Relaxed structures from a DFT study of an adatom of Ni on free-standing monolayer 1T-SnS2

They can include metastable forms and reference structures, such as a clean host or a free molecule. Learned potentials proposed many of the starting structures, and made any amorphous part.

A slab (NiS72Sn36, charge +2), relaxed in HSE06:
109
Lattice="21.9573 0 0 -10.9787 19.0156 0 0 0 19" pbc="T T F"
S 19.957 1.22 7.834
S 11.035 16.674 7.834
S 1.868 1.079 8.096
S 16.395 1.088 8.065
S 14.588 4.242 8.108
S 18.263 4.268 8.082
S -1.817 7.413 8.147
S 12.782 7.38 8.13
S 16.45 7.406 8.117
S 10.968 10.513 8.108
S 14.639 10.543 8.117
S -3.645 10.572 8.145
S -5.468 13.736 8.148
S 9.14 13.655 8.065
S 12.828 13.682 8.082
S 5.444 1.037 8.218
S 9.121 1.047 8.197
S 12.78 1.052 8.164
S 0.01 4.23 8.174
S 3.62 4.196 8.218
S 7.285 4.206 8.191
S 10.94 4.212 8.161
S 1.833 7.395 8.2
S 5.468 7.375 8.197
S 9.118 7.368 8.161
S 7.301 10.542 8.164
S 0.022 10.579 8.184
S 3.671 10.576 8.2
S -1.806 13.746 8.184
S 1.859 13.75 8.204
S 5.516 13.767 8.193
S -7.31 16.909 8.174
S -3.658 16.905 8.2
S 0.016 16.907 8.201
S 3.702 16.91 8.193
S 7.428 16.966 8.173
Sn 10.811 18.919 8.643
Sn 18.213 0.109 9.457
Sn 16.409 3.223 9.528
Sn -1.888 3.288 9.537
Sn 10.995 12.599 9.528
Sn -9.076 15.736 9.538
Sn 9.202 15.719 9.458
Sn 10.968 0.001 9.644
Sn 14.608 0.016 9.606
Sn 5.478 3.163 9.648
Sn 9.128 3.162 9.639
Sn 12.775 3.175 9.6
Sn 7.303 6.324 9.639
Sn 10.958 6.326 9.606
Sn 14.612 6.35 9.578
Sn -3.687 6.393 9.569
Sn -0.014 6.393 9.637
Sn -5.488 9.509 9.58
Sn -1.827 9.53 9.61
Sn 1.834 9.528 9.65
Sn 5.484 9.498 9.643
Sn 9.137 9.476 9.599
Sn 12.805 9.479 9.578
Sn -7.286 12.627 9.569
Sn 7.318 12.643 9.606
Sn -3.639 12.668 9.611
Sn 0.013 12.685 9.646
Sn -5.449 15.807 9.637
Sn -1.811 15.84 9.65
Sn 1.795 3.215 9.68
Sn 3.651 6.348 9.66
Sn 3.668 12.685 9.656
Sn 1.841 15.85 9.656
Sn 5.497 15.851 9.662
Sn -7.297 18.963 9.68
Sn -3.656 19.003 9.661
S 9.525 18.176 10.775
S 18.305 2.119 10.944
S 10.988 14.793 10.944
S 14.655 2.129 11.027
S -1.878 5.318 11.037
S 12.803 5.28 11.046
S 16.461 5.283 11.012
S 10.974 8.448 11.046
S 14.634 8.449 11.033
S -3.672 8.462 11.044
S -5.486 11.604 11.044
S 9.171 11.628 11.027
S 12.806 11.614 11.012
S -7.313 14.73 11.038
S 7.415 14.85 11.026
S 5.589 18.013 11.026
Ni 0.382 0.22 11.147
S 3.558 2.054 11.092
S 7.281 2.097 11.103
S 10.972 2.112 11.082
S 1.787 5.293 11.117
S 5.456 5.258 11.103
S 9.133 5.273 11.081
S 7.315 8.446 11.081
S -0.013 8.473 11.09
S 3.652 8.457 11.106
S -1.828 11.622 11.079
S 1.842 11.634 11.105
S 5.514 11.64 11.091
S -3.648 14.768 11.09
S 0.018 14.793 11.105
S 3.695 14.81 11.112
S -5.501 17.917 11.117
S -1.828 17.95 11.106
S 1.858 17.971 11.091
S -0.167 2.278 11.166
S -9.09 17.733 11.166

A slab (NiS72Sn36, charge -1, net moment 1 μB), relaxed in r2SCAN+rVV10:
109
Lattice="21.931 0 0 -10.9655 18.9928 0 0 0 19" pbc="T T F"
S 2.002 1.155 7.909
S 19.933 1.156 7.909
S 10.968 16.684 7.906
S 0.002 4.257 8.136
S -1.821 7.4 8.149
S 1.824 7.4 8.148
S 0.001 10.547 8.142
S -3.654 10.551 8.147
S 3.658 10.55 8.145
S -5.466 13.714 8.146
S -1.83 13.719 8.141
S 1.832 13.719 8.139
S 5.47 13.714 8.142
S -7.278 16.865 8.133
S -3.644 16.872 8.145
S 0.001 16.884 8.144
S 3.647 16.872 8.143
S 7.281 16.866 8.13
S 5.484 1.055 8.156
S 9.147 1.062 8.155
S 12.787 1.062 8.155
S 16.451 1.055 8.155
S 3.655 4.221 8.157
S 7.311 4.22 8.159
S 10.967 4.212 8.159
S 14.624 4.221 8.159
S 18.279 4.221 8.157
S 5.493 7.389 8.156
S 9.132 7.39 8.158
S 12.803 7.391 8.159
S 16.441 7.39 8.158
S 7.313 10.542 8.154
S 14.622 10.542 8.156
S 10.968 10.553 8.157
S 9.139 13.719 8.152
S 12.796 13.719 8.154
Sn 0.002 0.001 8.702
Sn 10.967 0 9.619
Sn -1.813 3.187 9.615
Sn 1.816 3.187 9.615
Sn 5.48 3.163 9.624
Sn 9.138 3.165 9.626
Sn 12.796 3.165 9.626
Sn 16.455 3.163 9.624
Sn -3.651 6.34 9.629
Sn 0.002 6.35 9.622
Sn 3.654 6.34 9.627
Sn 7.311 6.33 9.627
Sn 10.967 6.331 9.626
Sn 14.624 6.33 9.627
Sn -5.48 9.497 9.621
Sn -1.826 9.501 9.613
Sn 1.83 9.501 9.612
Sn 5.484 9.497 9.619
Sn 9.14 9.498 9.625
Sn 12.794 9.498 9.626
Sn -7.3 12.66 9.625
Sn -3.65 12.66 9.612
Sn 0.002 12.662 9.606
Sn 3.653 12.66 9.609
Sn 7.303 12.66 9.623
Sn 10.967 12.668 9.621
Sn -9.111 15.828 9.611
Sn -5.465 15.818 9.618
Sn -1.822 15.826 9.61
Sn 1.826 15.826 9.609
Sn 5.468 15.818 9.615
Sn 9.115 15.828 9.609
Sn -7.297 18.971 9.613
Sn -3.647 18.987 9.626
Sn 3.651 18.987 9.624
Sn 7.3 18.971 9.611
Ni 0 -0.001 11.067
S 3.632 2.095 11.061
S 7.309 2.119 11.092
S 10.967 2.109 11.09
S 14.625 2.119 11.091
S 18.303 2.095 11.061
S 0.002 2.152 11.065
S -1.819 5.304 11.09
S 1.822 5.304 11.09
S 5.491 5.269 11.093
S 9.132 5.272 11.093
S 12.802 5.272 11.094
S 16.444 5.269 11.093
S 7.311 8.443 11.089
S 14.623 8.443 11.091
S -3.655 8.458 11.089
S 0.002 8.458 11.084
S 3.659 8.459 11.087
S 10.967 8.451 11.092
S -5.468 11.598 11.087
S -1.829 11.606 11.079
S 1.834 11.606 11.077
S 5.471 11.598 11.084
S 9.148 11.606 11.089
S 12.785 11.606 11.09
S -7.281 14.765 11.086
S -3.64 14.765 11.082
S 0.002 14.777 11.077
S 3.644 14.765 11.079
S 7.284 14.765 11.084
S 10.967 14.802 11.058
S -9.1 17.916 11.063
S -5.46 17.917 11.087
S -1.811 17.931 11.086
S 1.815 17.931 11.085
S 5.463 17.917 11.085
S 9.102 17.916 11.062

A slab (NiS72Sn36, charge -1, net moment 3 μB), relaxed in r2SCAN+rVV10:
109
Lattice="21.931 0 0 -10.9655 18.9928 0 0 0 19" pbc="T T F"
S 2.031 1.171 7.883
S 19.9 1.166 7.87
S 10.962 16.642 7.894
S 5.513 1.056 8.094
S 9.144 1.067 8.101
S 12.787 1.059 8.098
S 16.417 1.069 8.088
S 0.011 4.217 8.135
S 3.645 4.236 8.128
S 7.326 4.236 8.111
S 10.958 4.237 8.113
S 14.621 4.237 8.108
S 18.269 4.239 8.121
S -1.823 7.388 8.141
S 1.826 7.379 8.141
S 5.479 7.396 8.136
S 9.142 7.395 8.129
S 12.791 7.404 8.13
S 16.453 7.389 8.133
S -3.646 10.545 8.133
S -0.006 10.546 8.133
S 3.663 10.544 8.133
S 7.303 10.557 8.139
S 10.975 10.558 8.135
S 14.616 10.558 8.139
S -5.478 13.718 8.129
S -1.821 13.702 8.118
S 1.824 13.711 8.118
S 5.482 13.708 8.125
S 9.127 13.721 8.138
S 12.809 13.714 8.139
S -7.291 16.875 8.111
S -3.654 16.874 8.104
S 0.008 16.879 8.1
S 3.641 16.876 8.1
S 7.31 16.871 8.102
Sn 21.925 0.004 8.659
Sn 18.229 0 9.543
Sn 3.7 -0.002 9.555
Sn 7.332 0.001 9.568
Sn 10.966 0.003 9.567
Sn 14.599 0.001 9.564
Sn 1.829 3.165 9.594
Sn 5.497 3.176 9.572
Sn 9.142 3.173 9.579
Sn 12.789 3.173 9.577
Sn 16.433 3.177 9.567
Sn 20.098 3.168 9.586
Sn -3.658 6.335 9.605
Sn 0 6.334 9.619
Sn 3.657 6.334 9.609
Sn 7.313 6.339 9.596
Sn 10.965 6.34 9.592
Sn 14.617 6.34 9.594
Sn -5.483 9.498 9.605
Sn -1.827 9.495 9.604
Sn 1.827 9.495 9.604
Sn 5.483 9.498 9.606
Sn 9.139 9.505 9.606
Sn 12.793 9.505 9.606
Sn -7.304 12.662 9.608
Sn -3.65 12.659 9.594
Sn 0.001 12.659 9.59
Sn 3.651 12.66 9.593
Sn 7.305 12.663 9.607
Sn 10.966 12.667 9.599
Sn -9.117 15.836 9.598
Sn -5.461 15.823 9.59
Sn -1.821 15.826 9.574
Sn 1.823 15.826 9.572
Sn 5.463 15.824 9.586
Sn 9.118 15.835 9.589
S 3.648 2.094 11.022
S 7.322 2.113 11.041
S 10.957 2.113 11.043
S 14.622 2.114 11.037
S 18.263 2.095 11.014
S 0.007 14.773 11.047
S 10.955 14.822 11.046
S -5.445 17.94 11.036
S -1.82 17.945 11.04
S 1.819 17.938 11.036
S 5.445 17.951 11.031
S 0.001 2.11 11.061
S -1.836 5.272 11.072
S 1.831 5.263 11.074
S 5.488 5.275 11.064
S 9.142 5.275 11.056
S 12.786 5.283 11.056
S 16.441 5.266 11.059
S -3.651 8.44 11.073
S -0.009 8.446 11.08
S 3.662 8.44 11.075
S 7.303 8.447 11.073
S 10.972 8.443 11.069
S 14.611 8.446 11.072
S -5.481 11.614 11.072
S -1.822 11.605 11.065
S 1.821 11.614 11.065
S 5.48 11.607 11.071
S 9.139 11.624 11.076
S 12.79 11.614 11.076
S -7.288 14.779 11.065
S -3.649 14.774 11.057
S 3.634 14.776 11.055
S 7.305 14.781 11.061
S -8.974 17.929 11.13
S 8.989 17.931 11.102
Ni 10.975 18.874 11.083

A slab (NiS72Sn36, charge -2), relaxed in r2SCAN+rVV10:
109
Lattice="21.931 0 0 -10.9655 18.9928 0 0 0 19" pbc="T T F"
S 2.015 1.16 7.909
S 19.925 1.16 7.907
S 10.97 16.669 7.903
S 12.779 1.063 8.149
S 0.003 4.252 8.138
S -1.809 7.399 8.146
S 1.817 7.399 8.148
S -3.652 10.546 8.145
S 0.004 10.532 8.14
S 3.659 10.546 8.145
S -5.456 13.716 8.142
S -1.836 13.719 8.138
S 1.843 13.719 8.137
S 5.463 13.715 8.14
S 9.15 13.719 8.149
S 12.789 13.719 8.15
S -7.276 16.862 8.132
S -3.643 16.858 8.143
S 0.003 16.879 8.143
S 3.65 16.857 8.14
S 7.283 16.861 8.129
S 5.475 1.056 8.155
S 9.158 1.063 8.152
S 16.463 1.055 8.15
S 3.656 4.206 8.157
S 7.311 4.216 8.157
S 10.969 4.196 8.153
S 14.626 4.216 8.154
S 18.284 4.206 8.154
S 5.504 7.39 8.154
S 9.123 7.391 8.153
S 12.815 7.392 8.152
S 16.434 7.391 8.151
S 7.315 10.526 8.15
S 10.969 10.549 8.153
S 14.623 10.526 8.15
Sn -10.961 18.99 8.695
Sn -1.811 3.182 9.616
Sn 1.819 3.182 9.619
Sn 5.482 3.159 9.626
Sn 9.141 3.161 9.625
Sn 12.798 3.161 9.623
Sn 16.456 3.159 9.621
Sn -3.649 6.335 9.626
Sn 0.004 6.345 9.625
Sn 3.657 6.334 9.629
Sn 7.313 6.326 9.626
Sn 10.969 6.327 9.621
Sn 14.625 6.326 9.624
Sn -5.479 9.492 9.618
Sn -1.825 9.496 9.613
Sn 1.832 9.496 9.613
Sn 5.487 9.492 9.619
Sn 9.142 9.493 9.623
Sn 12.796 9.493 9.622
Sn -7.299 12.656 9.623
Sn -3.648 12.655 9.611
Sn 0.004 12.658 9.605
Sn 3.656 12.655 9.61
Sn 7.306 12.656 9.621
Sn 10.969 12.662 9.62
Sn -9.111 15.824 9.61
Sn -5.463 15.814 9.618
Sn -1.82 15.822 9.61
Sn 1.828 15.822 9.609
Sn 5.471 15.814 9.616
Sn 9.118 15.824 9.608
Sn -7.296 18.968 9.614
Sn -3.646 18.983 9.625
Sn 0.004 18.989 9.617
Sn 3.654 18.983 9.621
Sn 7.304 18.968 9.61
S 0.002 2.146 11.068
S 3.635 2.091 11.066
S 7.312 2.124 11.095
S 10.97 2.104 11.089
S 14.627 2.124 11.091
S 18.305 2.091 11.061
S -1.809 5.295 11.093
S 1.816 5.296 11.095
S 5.503 5.26 11.097
S 9.126 5.262 11.094
S 12.814 5.262 11.092
S 16.436 5.26 11.093
S 7.314 8.438 11.091
S 14.625 8.437 11.09
S -3.654 8.463 11.089
S 0.004 8.454 11.087
S 3.66 8.463 11.091
S 10.969 8.457 11.092
S -5.459 11.59 11.087
S -1.836 11.596 11.081
S 1.844 11.597 11.081
S 5.466 11.59 11.087
S 9.16 11.596 11.09
S 12.778 11.596 11.091
S -7.278 14.77 11.088
S -3.638 14.76 11.082
S 0.004 14.783 11.079
S 3.646 14.761 11.081
S 7.285 14.77 11.086
S 10.969 14.796 11.059
S -9.099 17.911 11.065
S -5.466 17.907 11.09
S -1.801 17.922 11.087
S 1.81 17.922 11.085
S 5.474 17.907 11.086
S 9.105 17.912 11.063
Ni -10.962 18.987 11.06

A slab (NiS72Sn36, charge -2), relaxed in r2SCAN+rVV10:
109
Lattice="21.931 0 0 -10.9655 18.9928 0 0 0 19" pbc="T T F"
S 2.013 1.163 7.905
S 19.922 1.163 7.905
S 10.968 16.673 7.905
S 0.002 4.259 8.134
S -1.811 7.406 8.146
S 1.815 7.406 8.145
S 0.002 10.539 8.141
S -3.654 10.553 8.147
S 3.657 10.553 8.146
S -5.458 13.722 8.145
S -1.838 13.726 8.141
S 1.842 13.726 8.141
S 5.461 13.722 8.144
S -7.277 16.866 8.134
S -3.645 16.863 8.145
S 0.002 16.885 8.146
S 3.648 16.863 8.145
S 7.281 16.866 8.133
S 5.474 1.061 8.154
S 9.157 1.069 8.152
S 12.778 1.069 8.152
S 16.46 1.061 8.153
S 3.655 4.212 8.154
S 7.31 4.221 8.156
S 10.967 4.201 8.153
S 14.624 4.222 8.156
S 18.28 4.212 8.154
S 5.503 7.397 8.152
S 9.121 7.398 8.153
S 12.813 7.398 8.154
S 16.432 7.397 8.153
S 7.313 10.533 8.152
S 14.621 10.533 8.153
S 10.967 10.555 8.156
S 9.148 13.726 8.153
S 12.787 13.726 8.153
Sn 0.002 0.002 8.695
Sn 10.967 0.002 9.619
Sn -1.813 3.187 9.613
Sn 1.817 3.187 9.613
Sn 5.481 3.165 9.624
Sn 9.139 3.167 9.625
Sn 12.796 3.167 9.624
Sn 16.454 3.165 9.624
Sn -3.651 6.34 9.627
Sn 3.655 6.34 9.627
Sn 7.312 6.332 9.625
Sn 10.967 6.333 9.622
Sn 14.623 6.332 9.625
Sn 0.002 6.351 9.622
Sn -5.481 9.498 9.62
Sn -1.826 9.502 9.614
Sn 1.83 9.502 9.614
Sn 5.485 9.498 9.619
Sn 9.14 9.499 9.624
Sn 12.794 9.499 9.624
Sn -7.301 12.662 9.626
Sn -3.65 12.661 9.614
Sn 0.002 12.664 9.608
Sn 3.654 12.661 9.613
Sn 7.304 12.662 9.626
Sn 10.967 12.668 9.623
Sn -9.112 15.83 9.613
Sn -5.465 15.82 9.621
Sn -1.822 15.828 9.613
Sn 1.826 15.828 9.613
Sn 5.468 15.82 9.62
Sn 9.116 15.83 9.612
Sn -7.297 18.973 9.613
Sn -3.648 18.989 9.626
Sn 3.651 18.989 9.626
Sn 7.301 18.974 9.613
Ni 0.001 0.001 11.06
S 3.632 2.098 11.062
S 7.31 2.132 11.094
S 10.967 2.112 11.091
S 14.625 2.132 11.094
S 18.303 2.098 11.062
S 0.002 2.152 11.065
S -1.809 5.301 11.092
S 1.813 5.301 11.092
S 5.5 5.266 11.094
S 9.123 5.268 11.094
S 12.812 5.268 11.094
S 16.434 5.265 11.095
S 7.312 8.444 11.091
S 14.623 8.443 11.091
S -3.655 8.468 11.091
S 0.002 8.458 11.086
S 3.659 8.469 11.09
S 10.967 8.463 11.094
S -5.46 11.595 11.09
S -1.838 11.601 11.083
S 1.842 11.601 11.083
S 5.464 11.595 11.09
S 9.158 11.601 11.093
S 12.776 11.601 11.094
S -7.28 14.777 11.091
S -3.64 14.766 11.085
S 0.002 14.789 11.083
S 3.644 14.766 11.085
S 7.283 14.777 11.09
S 10.967 14.803 11.061
S -9.101 17.919 11.066
S -5.468 17.913 11.091
S -1.803 17.928 11.09
S 1.807 17.928 11.09
S 5.472 17.913 11.091
S 9.104 17.919 11.065

A slab (NiS72Sn36, charge -2, net moment 2 μB), relaxed in r2SCAN+rVV10:
109
Lattice="21.931 0 0 -10.9655 18.9928 0 0 0 19" pbc="T T F"
S 2 1.153 7.917
S 19.936 1.152 7.904
S 10.967 16.683 7.907
S 12.792 1.052 8.148
S 16.447 1.056 8.149
S 0.013 4.253 8.135
S -1.822 7.398 8.143
S 1.829 7.389 8.142
S 3.668 10.549 8.136
S 7.307 10.546 8.146
S -3.647 10.551 8.141
S -0.005 10.55 8.134
S -5.469 13.716 8.145
S -1.827 13.711 8.135
S 1.83 13.719 8.132
S 5.476 13.706 8.134
S 9.138 13.716 8.148
S -7.272 16.868 8.138
S -3.651 16.876 8.145
S 0.009 16.886 8.139
S 3.642 16.876 8.136
S 7.291 16.864 8.122
S 5.487 1.044 8.158
S 9.143 1.061 8.154
S 3.648 4.223 8.157
S 7.321 4.22 8.156
S 10.96 4.218 8.154
S 14.634 4.221 8.153
S 18.273 4.226 8.152
S 5.49 7.388 8.151
S 9.139 7.379 8.151
S 12.8 7.39 8.154
S 16.447 7.38 8.15
S 14.615 10.547 8.151
S 10.979 10.553 8.151
S 12.802 13.71 8.152
Sn 10.963 18.989 8.713
Sn 10.968 -0.001 9.616
Sn -1.814 3.185 9.612
Sn 1.817 3.184 9.62
Sn 5.483 3.163 9.626
Sn 9.14 3.164 9.626
Sn 12.797 3.164 9.623
Sn 16.454 3.162 9.62
Sn -3.651 6.338 9.623
Sn 0.003 6.348 9.619
Sn 3.656 6.338 9.625
Sn 7.312 6.329 9.624
Sn 10.968 6.329 9.622
Sn 14.623 6.328 9.624
Sn -5.481 9.495 9.617
Sn -1.826 9.499 9.608
Sn 1.831 9.5 9.606
Sn 5.485 9.495 9.613
Sn 9.14 9.496 9.621
Sn 12.794 9.495 9.623
Sn -7.301 12.657 9.624
Sn -3.65 12.658 9.609
Sn 0.003 12.661 9.6
Sn 3.654 12.658 9.602
Sn 7.304 12.657 9.618
Sn 10.967 12.663 9.619
Sn -9.112 15.825 9.615
Sn -5.465 15.818 9.622
Sn -1.821 15.825 9.609
Sn 1.826 15.824 9.604
Sn 5.469 15.816 9.61
Sn 9.114 15.824 9.606
Sn -7.297 18.971 9.621
Sn -3.647 18.986 9.628
Sn 3.65 18.985 9.619
Sn 7.298 18.969 9.605
Ni 0.007 -0.001 11.077
S 3.626 2.094 11.069
S 7.319 2.111 11.096
S 10.959 2.104 11.091
S 14.633 2.109 11.091
S 18.294 2.092 11.059
S 0.003 2.153 11.073
S -1.823 5.308 11.088
S 1.827 5.301 11.091
S 5.487 5.278 11.095
S 9.137 5.27 11.092
S 12.797 5.279 11.094
S 16.447 5.266 11.091
S 7.301 8.44 11.088
S 10.975 8.441 11.092
S 14.615 8.438 11.091
S -3.648 8.451 11.086
S -0.006 8.455 11.082
S 3.666 8.452 11.085
S -5.471 11.603 11.087
S -1.825 11.602 11.075
S 1.829 11.612 11.074
S 5.475 11.594 11.08
S 9.141 11.612 11.089
S 12.788 11.601 11.091
S -7.277 14.757 11.09
S -3.646 14.76 11.084
S 0.01 14.768 11.075
S 3.636 14.76 11.076
S 7.29 14.755 11.082
S 10.959 14.796 11.06
S -9.096 17.913 11.079
S -5.457 17.917 11.093
S -1.814 17.936 11.088
S 1.818 17.928 11.082
S 5.458 17.922 11.083
S 9.107 17.915 11.054

A slab (NiS72Sn36, charge -2), relaxed in HSE06:
109
Lattice="21.9573 0 0 -10.9787 19.0156 0 0 0 19" pbc="T T F"
S 1.996 1.152 7.918
S 19.963 1.152 7.917
S 10.979 16.712 7.918
S 5.472 1.061 8.14
S 9.168 1.071 8.133
S 12.791 1.071 8.133
S 16.487 1.061 8.14
S 3.655 4.208 8.14
S 7.317 4.224 8.138
S 10.979 4.201 8.135
S 14.642 4.224 8.138
S 18.304 4.208 8.139
S 0.001 4.254 8.125
S -1.813 7.412 8.124
S 1.815 7.412 8.125
S 5.512 7.404 8.132
S 9.128 7.408 8.135
S 12.831 7.408 8.134
S 16.447 7.404 8.132
S 0.001 10.546 8.117
S 7.323 10.542 8.133
S 14.635 10.542 8.133
S -3.66 10.564 8.123
S 3.662 10.564 8.124
S 10.979 10.568 8.139
S -5.466 13.74 8.126
S -1.845 13.743 8.117
S 1.846 13.743 8.117
S 5.468 13.74 8.126
S 9.162 13.748 8.141
S 12.796 13.748 8.141
S -7.294 16.889 8.126
S -3.653 16.881 8.126
S 0.001 16.905 8.124
S 3.654 16.881 8.126
S 7.295 16.889 8.126
Sn 0.001 0 8.736
Sn 10.979 0.001 9.584
Sn -1.815 3.192 9.593
Sn 1.817 3.192 9.593
Sn 5.488 3.168 9.592
Sn 9.149 3.171 9.592
Sn 12.809 3.171 9.592
Sn 16.471 3.168 9.591
Sn -3.658 6.349 9.591
Sn 3.659 6.349 9.592
Sn 7.32 6.338 9.591
Sn 10.979 6.339 9.59
Sn 14.638 6.338 9.591
Sn 0.001 6.36 9.588
Sn -5.489 9.508 9.583
Sn -1.83 9.513 9.575
Sn 1.831 9.513 9.575
Sn 5.491 9.508 9.584
Sn 9.151 9.508 9.592
Sn 12.808 9.508 9.592
Sn -7.31 12.674 9.593
Sn -3.655 12.674 9.575
Sn 0.001 12.677 9.569
Sn 3.657 12.674 9.576
Sn 7.311 12.673 9.593
Sn 10.979 12.68 9.593
Sn -9.122 15.848 9.594
Sn -5.471 15.836 9.59
Sn -1.824 15.845 9.576
Sn 1.826 15.845 9.576
Sn 5.472 15.836 9.59
Sn 9.123 15.847 9.595
Sn -7.306 18.993 9.594
Sn -3.651 19.011 9.592
Sn 3.652 19.011 9.592
Sn 7.307 18.993 9.593
S 3.635 2.099 11.02
S 7.317 2.133 11.046
S 10.98 2.112 11.042
S 14.642 2.134 11.046
S 18.324 2.099 11.02
S 0.001 2.173 11.021
S -1.813 5.31 11.045
S 1.814 5.31 11.045
S 5.506 5.27 11.046
S 9.128 5.27 11.048
S 12.831 5.27 11.047
S 16.453 5.27 11.045
S -3.658 8.482 11.039
S 0.001 8.469 11.034
S 3.66 8.482 11.039
S 7.318 8.452 11.042
S 10.979 8.476 11.048
S 14.641 8.453 11.042
S -5.462 11.606 11.039
S -1.843 11.613 11.03
S 1.845 11.612 11.03
S 5.464 11.606 11.04
S 9.168 11.613 11.047
S 12.791 11.613 11.047
S -7.287 14.791 11.047
S -3.643 14.781 11.035
S 0.001 14.807 11.03
S 3.645 14.781 11.035
S 7.288 14.79 11.047
S 10.98 14.82 11.021
S -9.097 17.931 11.022
S -5.473 17.932 11.047
S -1.803 17.944 11.04
S 1.805 17.944 11.04
S 5.474 17.933 11.046
S 9.098 17.93 11.023
Ni -0.001 0 11.083

A slab (NiS72Sn36, charge +2, net moment 2 μB), relaxed in HSE06:
109
Lattice="21.9573 0 0 -10.9787 19.0156 0 0 0 19" pbc="T T F"
S 19.966 1.153 7.497
S 1.921 1.041 7.711
S 16.376 1.093 7.66
S 14.582 4.26 7.721
S 18.222 4.29 7.66
S 11.039 16.83 7.709
S 5.485 1.044 7.819
S 9.135 1.052 7.801
S 12.774 1.06 7.763
S 0.012 4.16 7.781
S 3.688 4.225 7.76
S 7.324 4.228 7.778
S 10.956 4.234 7.769
S -1.821 7.388 7.783
S 1.828 7.377 7.798
S 5.488 7.397 7.788
S 9.141 7.401 7.778
S 12.791 7.413 7.77
S 16.449 7.426 7.764
S -3.654 10.57 7.811
S 0.007 10.561 7.813
S 3.663 10.565 7.806
S 7.318 10.566 7.788
S 10.981 10.56 7.779
S 14.637 10.58 7.802
S -5.485 13.748 7.845
S -1.825 13.733 7.829
S 1.839 13.733 7.814
S 5.506 13.748 7.799
S 9.164 13.709 7.758
S 12.82 13.743 7.818
S -3.668 16.894 7.845
S 0 16.898 7.811
S 3.673 16.901 7.784
S 7.386 16.93 7.783
S -7.333 16.913 7.902
Sn 21.821 0.078 8.635
Sn 18.162 0.068 9.056
Sn 16.391 3.216 9.129
Sn 20.005 3.257 9.056
Sn 10.971 0 9.247
Sn 14.587 0.008 9.2
Sn 1.907 3.189 9.188
Sn 5.532 3.18 9.232
Sn 9.152 3.175 9.24
Sn 12.777 3.183 9.208
Sn 7.324 6.346 9.235
Sn 10.968 6.346 9.228
Sn -0.001 6.355 9.244
Sn 3.672 6.352 9.239
Sn 14.612 6.361 9.209
Sn 18.267 6.383 9.2
Sn -5.492 9.517 9.248
Sn 5.491 9.508 9.248
Sn 9.146 9.502 9.236
Sn 12.807 9.503 9.241
Sn 10.992 12.636 9.231
Sn 7.315 12.661 9.239
Sn 5.476 15.842 9.247
Sn 9.174 15.769 9.184
Sn -1.826 9.515 9.256
Sn 1.832 9.512 9.259
Sn -7.298 12.656 9.278
Sn -3.644 12.67 9.282
Sn 0.007 12.675 9.274
Sn 3.659 12.676 9.26
Sn -9.11 15.787 9.311
Sn -5.451 15.826 9.329
Sn -1.814 15.839 9.282
Sn 1.828 15.842 9.257
Sn -7.247 19.013 9.315
Sn -3.63 19.01 9.278
S -0.017 1.958 10.524
S 18.313 2.107 10.529
S 9.285 18.06 10.522
S 14.653 2.125 10.63
S -1.851 5.225 10.628
S 16.466 5.266 10.631
S 5.532 18.009 10.628
S 3.638 2.118 10.691
S 7.318 2.121 10.705
S 10.984 2.12 10.687
S 1.81 5.237 10.673
S 5.479 5.274 10.686
S 9.144 5.287 10.687
S 12.808 5.284 10.667
S -3.658 8.434 10.693
S -0.003 8.432 10.707
S 3.655 8.442 10.703
S 14.636 8.445 10.688
S 7.317 8.454 10.693
S 10.973 8.455 10.687
S -5.479 11.605 10.727
S -1.818 11.607 10.726
S 1.84 11.617 10.718
S 5.498 11.633 10.703
S 9.153 11.636 10.686
S 12.802 11.619 10.706
S 0.019 14.789 10.726
S 3.677 14.805 10.709
S 7.353 14.835 10.673
S 10.965 14.809 10.69
S -1.809 17.961 10.726
S 1.847 17.969 10.693
S -7.305 14.761 10.762
S -3.632 14.776 10.756
S -5.455 17.963 10.763
S -9.019 17.886 10.858
Ni -10.843 18.948 11.503
